Relaxed crystal structures

ZrAsTe (P4/nmm), relaxed in r2SCAN+D4:
{"group": "P4/nmm", "origin": 2, "cell": {"a": 3.836, "c": 9.915}, "sites": [["As", "2a", 0.75, 0.25, 0], ["Zr", "2c", 0.25, 0.25, 0.2043], ["Te", "2c", 0.25, 0.25, 0.6605]]}

HfZrNbTe2 (I4mm), relaxed in r2SCAN+rVV10:
{"group": "I4mm", "cell": {"a": 3.668, "c": 18.026}, "sites": [["Nb", "2a", 0, 0, 0], ["Zr", "2a", 0, 0, 0.5906], ["Hf", "2a", 0, 0, 0.4124], ["Te", "2a", 0, 0, 0.1659], ["Te", "2a", 0, 0, 0.8357]]}

HfZrMoTe2 (I4mm), relaxed in r2SCAN+D4:
{"group": "I4mm", "cell": {"a": 3.631, "c": 18.07}, "sites": [["Mo", "2a", 0, 0, 0], ["Zr", "2a", 0, 0, 0.5867], ["Hf", "2a", 0, 0, 0.4162], ["Te", "2a", 0, 0, 0.1637], ["Te", "2a", 0, 0, 0.838]]}

ScZr2Te2 (I4mm), relaxed in r2SCAN+rVV10:
{"group": "I4mm", "cell": {"a": 3.801, "c": 18.195}, "sites": [["Zr", "2a", 0, 0, 0], ["Zr", "2a", 0, 0, 0.5932], ["Sc", "2a", 0, 0, 0.3969], ["Te", "2a", 0, 0, 0.1649], ["Te", "2a", 0, 0, 0.8352]]}

ZrTaTe6 (Pm), relaxed in r2SCAN+D4:
{"group": "Pm", "cell": {"a": 5.9, "b": 3.843, "c": 10.173, "beta": 97.72}, "sites": [["Zr", "1a", 0.2115, 0, 0.335], ["Te", "1a", 0.0663, 0, 0.8308], ["Te", "1a", 0.5872, 0, 0.8314], ["Te", "1a", 0.7406, 0, 0.4607], ["Ta", "1b", 0.7895, 0.5, 0.671], ["Te", "1b", 0.9262, 0.5, 0.1698], ["Te", "1b", 0.4177, 0.5, 0.1673], ["Te", "1b", 0.2635, 0.5, 0.5573]]}

ScZrTe6 (Pm), relaxed in r2SCAN+D4:
{"group": "Pm", "cell": {"a": 5.994, "b": 3.873, "c": 10.508, "beta": 97.82}, "sites": [["Zr", "1a", 0.2115, 0, 0.336], ["Te", "1a", 0.0631, 0, 0.8204], ["Te", "1a", 0.6157, 0, 0.8412], ["Te", "1a", 0.7328, 0, 0.4384], ["Sc", "1b", 0.7843, 0.5, 0.6514], ["Te", "1b", 0.9361, 0.5, 0.1736], ["Te", "1b", 0.3932, 0.5, 0.1636], ["Te", "1b", 0.2654, 0.5, 0.5492]]}

HfZrVTe2 (I4mm), relaxed in r2SCAN+D4:
{"group": "I4mm", "cell": {"a": 3.67, "c": 17.94}, "sites": [["V", "2a", 0, 0, 0], ["Zr", "2a", 0, 0, 0.5875], ["Hf", "2a", 0, 0, 0.4157], ["Te", "2a", 0, 0, 0.1628], ["Te", "2a", 0, 0, 0.8394]]}

ZrTiTe6 (Pm), relaxed in r2SCAN+rVV10:
{"group": "Pm", "cell": {"a": 5.906, "b": 3.846, "c": 10.115, "beta": 98.1}, "sites": [["Zr", "1a", 0.2115, 0, 0.335], ["Te", "1a", 0.062, 0, 0.8253], ["Te", "1a", 0.6008, 0, 0.8333], ["Te", "1a", 0.7393, 0, 0.4583], ["Ti", "1b", 0.789, 0.5, 0.6688], ["Te", "1b", 0.9243, 0.5, 0.1705], ["Te", "1b", 0.4118, 0.5, 0.1642], ["Te", "1b", 0.2675, 0.5, 0.56]]}

ThZrTe6 (Pm), relaxed in r2SCAN+D4:
{"group": "Pm", "cell": {"a": 6.1, "b": 4.2, "c": 10.501, "beta": 97.46}, "sites": [["Zr", "1a", 0.2115, 0, 0.33], ["Te", "1a", 0.0672, 0, 0.8239], ["Te", "1a", 0.619, 0, 0.8495], ["Te", "1a", 0.7293, 0, 0.4244], ["Th", "1b", 0.7805, 0.5, 0.6502], ["Te", "1b", 0.9491, 0.5, 0.1733], ["Te", "1b", 0.3941, 0.5, 0.1659], ["Te", "1b", 0.2561, 0.5, 0.5374]]}
